Relaxed surfaces of FeCo3Si4La4 (P-42m)

Miller indices refer to the conventional cell with roughly a = 5.7 Å, c = 7.2 Å. A slab's termination, or an adsorbate's site, needn't be the most stable one. Unless it was free, the lattice is the bulk crystal's, which may come from another functional.

A (001) slab (3 Co, 1 Fe, 4 La and 4 Si atoms, net moment 0.4 μB), relaxed in RPBE:
12
Lattice="5.7454 0 0 0 5.7454 0 0 0 20.2333" pbc="T T F"
La 1.436 1.436 7.852
La 4.309 4.309 7.852
Si 4.315 1.43 8.938
Si 1.43 4.315 8.938
Fe 0 0 10.117
Co 2.873 0 10.117
Co 0 2.873 10.117
Co 2.873 2.873 10.117
Si 1.43 1.43 11.295
Si 4.315 4.315 11.295
La 4.309 1.436 12.382
La 1.436 4.309 12.382

A (001) slab with N added as an adsorbate (3 Co, 1 Fe, 4 La, 1 N and 4 Si atoms, net moment 0.3 μB), relaxed in RPBE with the first 8 atoms held:
13
Lattice="5.7454 0 0 0 5.7454 0 0 0 20.2333" pbc="T T F"
La 1.436 1.436 6.602
La 4.309 4.309 6.602
Si 4.315 1.43 7.688
Si 1.43 4.315 7.688
Fe 0 0 8.867
Co 2.873 0 8.867
Co 0 2.873 8.867
Co 2.873 2.873 8.867
Si 1.433 1.42 10.046
Si 4.284 4.353 10.033
La 4.295 1.6 11.306
La 1.276 4.32 11.289
N 4.576 4.008 11.745
